Relaxed structures: Fm-3m TiN(100) on Pm-3m RbAu(110)

8 cells of TiN(100) on 3 of RbAu(110), with [001] along [001]; the film is strained by +1.4% and −4.4% in the plane and +0.8% along its normal. The learned potential PET-MAD placed the film on the substrate, for up to three pairs of terminations. DFT then relaxed up to 6 Å on each side of the interface, with the rest of the substrate held and the rest of the film rigid, and the same atoms of each slab alone.

The interface (24 Au, 48 N, 24 Rb and 48 Ti atoms), relaxed in r2SCAN+rVV10:
144
Lattice="4.0465 0 0 0 17.1679 0 0 0 48" pbc="T T F"
Rb 4.043 2.87 7.17
Rb 4.043 8.593 7.17
Rb 4.043 14.315 7.17
Au 2.016 0.012 7.352
Au 2.016 5.735 7.352
Au 2.016 11.458 7.352
Au 2.021 2.867 10.023
Au 2.021 8.589 10.023
Au 2.021 14.312 10.023
Rb 4.043 0.004 10.103
Rb 4.043 5.726 10.103
Rb 4.043 11.449 10.103
Au 2.023 0 12.907
Rb 0 2.861 12.907
Au 2.023 5.723 12.907
Rb 0 8.584 12.907
Au 2.023 11.445 12.907
Rb 0 14.307 12.907
Rb 0 0 15.768
Au 2.023 2.861 15.768
Rb 0 5.723 15.768
Au 2.023 8.584 15.768
Rb 0 11.445 15.768
Au 2.023 14.307 15.768
Au 2.023 0 18.63
Rb 0 2.861 18.63
Au 2.023 5.723 18.63
Rb 0 8.584 18.63
Au 2.023 11.445 18.63
Rb 0 14.307 18.63
Rb 0 0 21.491
Au 2.023 2.861 21.491
Rb 0 5.723 21.491
Au 2.023 8.584 21.491
Rb 0 11.445 21.491
Au 2.023 14.307 21.491
Au 2.048 0.002 24.292
Au 2.007 5.714 24.276
Au 2.049 11.425 24.291
Rb 4.035 2.866 24.352
Rb 4.037 8.563 24.352
Rb 0.052 14.298 24.353
Rb 0.04 0.002 27.036
Rb 4.032 5.714 27.033
Rb 0.043 11.425 27.035
Au 1.95 2.888 27.378
Au 1.952 8.539 27.378
Au 2.253 14.296 27.393
N 1.243 5.717 30.045
N 1.229 1.403 30.084
N 3.281 3.582 30.1
N 3.281 7.852 30.1
N 1.229 10.03 30.083
N 3.267 12.143 30.055
N 1.219 14.301 30.126
N 3.267 16.459 30.055
Ti 3.254 1.45 30.241
Ti 1.253 3.554 30.177
Ti 1.253 7.879 30.177
Ti 3.254 9.984 30.241
Ti 3.25 14.3 30.175
Ti 3.263 5.716 30.27
Ti 1.246 12.174 30.258
Ti 1.246 16.428 30.258
N 3.262 1.42 32.242
N 1.246 3.575 32.224
N 1.246 7.858 32.224
N 3.262 10.013 32.242
N 1.24 12.152 32.247
N 3.259 14.3 32.226
N 1.24 16.45 32.247
Ti 1.238 1.433 32.267
Ti 3.27 3.567 32.27
Ti 1.243 5.717 32.257
N 3.267 5.716 32.252
Ti 3.27 7.866 32.27
Ti 1.238 10 32.267
Ti 3.264 12.16 32.26
Ti 1.234 14.301 32.281
Ti 3.264 16.44 32.26
Ti 3.264 1.429 34.345
Ti 1.242 3.567 34.342
Ti 3.265 5.717 34.349
Ti 1.242 7.867 34.341
Ti 3.264 10.004 34.344
Ti 1.241 12.158 34.349
Ti 3.264 14.301 34.344
Ti 1.241 16.442 34.349
N 1.241 1.424 34.406
N 3.266 3.572 34.407
N 1.242 5.717 34.403
N 3.266 7.863 34.407
N 1.241 10.009 34.406
N 3.264 12.155 34.405
N 1.24 14.3 34.411
N 3.264 16.447 34.405
Ti 1.242 1.426 36.538
N 3.266 1.425 36.505
N 1.242 3.571 36.505
Ti 3.265 3.572 36.538
Ti 1.242 5.718 36.538
N 3.266 5.717 36.505
N 1.242 7.863 36.505
Ti 3.265 7.864 36.538
Ti 1.242 10.01 36.538
N 3.266 10.009 36.505
N 1.242 12.155 36.505
Ti 3.265 12.156 36.538
Ti 1.242 14.302 36.538
N 3.266 14.301 36.505
N 1.242 16.447 36.505
Ti 3.265 16.448 36.538
N 1.241 1.423 38.648
Ti 3.263 1.423 38.626
Ti 1.24 3.569 38.626
N 3.264 3.569 38.648
N 1.241 5.715 38.648
Ti 3.263 5.715 38.626
Ti 1.24 7.861 38.626
N 3.264 7.861 38.648
N 1.241 10.007 38.648
Ti 3.263 10.007 38.626
Ti 1.24 12.153 38.626
N 3.264 12.153 38.648
N 1.241 14.299 38.648
Ti 3.263 14.299 38.626
Ti 1.24 16.445 38.626
N 3.264 16.445 38.648
Ti 1.241 1.422 40.645
Ti 3.264 3.568 40.645
Ti 1.241 5.714 40.645
Ti 3.264 7.86 40.645
Ti 1.241 10.006 40.645
Ti 3.264 12.152 40.645
Ti 1.241 14.298 40.645
Ti 3.264 16.444 40.645
N 3.265 1.427 40.851
N 1.242 3.572 40.851
N 3.265 5.719 40.851
N 1.242 7.864 40.851
N 3.265 10.01 40.851
N 1.242 12.156 40.851
N 3.265 14.302 40.851
N 1.242 16.448 40.851

The strained slab of Fm-3m TiN(100) alone (48 N and 48 Ti atoms), relaxed in r2SCAN+rVV10:
96
Lattice="4.0465 0 0 0 17.1679 0 0 0 24" pbc="T T F"
N 1.249 1.426 6.606
N 3.272 3.572 6.606
N 1.249 5.718 6.606
N 3.272 7.864 6.606
N 1.249 10.01 6.606
N 3.272 12.156 6.606
N 1.249 14.302 6.606
N 3.272 16.448 6.606
Ti 3.272 1.426 6.787
Ti 1.249 3.572 6.787
Ti 3.272 5.718 6.787
Ti 1.249 7.864 6.787
Ti 3.272 10.01 6.787
Ti 1.249 12.156 6.787
Ti 3.272 14.302 6.787
Ti 1.249 16.448 6.787
Ti 1.249 1.427 8.814
N 3.272 1.426 8.784
N 1.249 3.572 8.785
Ti 3.272 3.572 8.815
Ti 1.249 5.718 8.815
N 3.272 5.718 8.784
N 1.249 7.864 8.785
Ti 3.272 7.865 8.815
Ti 1.249 10.01 8.814
N 3.272 10.01 8.785
N 1.249 12.156 8.784
Ti 3.272 12.156 8.815
Ti 1.249 14.302 8.815
N 3.272 14.302 8.785
N 1.249 16.448 8.784
Ti 3.272 16.448 8.815
Ti 3.272 1.427 10.887
Ti 1.249 3.572 10.887
Ti 3.272 5.718 10.887
Ti 1.249 7.865 10.887
Ti 3.272 10.01 10.887
Ti 1.249 12.156 10.887
Ti 3.272 14.302 10.887
Ti 1.249 16.448 10.887
N 1.249 1.426 10.951
N 3.272 3.572 10.951
N 1.249 5.719 10.951
N 3.272 7.865 10.951
N 1.249 10.011 10.951
N 3.272 12.156 10.951
N 1.249 14.302 10.951
N 3.272 16.449 10.951
N 3.273 1.426 13.05
N 1.25 3.572 13.05
N 3.273 5.718 13.05
N 1.25 7.864 13.05
N 3.273 10.01 13.05
N 1.25 12.156 13.05
N 3.273 14.302 13.05
N 1.25 16.448 13.05
Ti 1.249 1.427 13.083
Ti 3.272 3.573 13.083
Ti 1.249 5.719 13.083
Ti 3.272 7.865 13.083
Ti 1.249 10.011 13.083
Ti 3.272 12.157 13.083
Ti 1.249 14.303 13.083
Ti 3.272 16.449 13.083
N 1.248 1.424 15.193
Ti 3.27 1.424 15.171
Ti 1.247 3.57 15.171
N 3.271 3.57 15.193
N 1.248 5.716 15.193
Ti 3.27 5.716 15.171
Ti 1.247 7.862 15.171
N 3.271 7.862 15.193
N 1.248 10.008 15.193
Ti 3.27 10.008 15.171
Ti 1.247 12.154 15.171
N 3.271 12.154 15.193
N 1.248 14.3 15.193
Ti 3.27 14.3 15.171
Ti 1.247 16.446 15.171
N 3.271 16.446 15.193
Ti 1.248 1.423 17.19
Ti 3.272 3.569 17.19
Ti 1.248 5.715 17.19
Ti 3.272 7.861 17.19
Ti 1.248 10.007 17.19
Ti 3.272 12.153 17.19
Ti 1.248 14.299 17.19
Ti 3.272 16.445 17.19
N 3.272 1.427 17.396
N 1.249 3.573 17.396
N 3.272 5.719 17.396
N 1.249 7.865 17.396
N 3.272 10.011 17.396
N 1.249 12.157 17.396
N 3.272 14.303 17.396
N 1.249 16.449 17.396
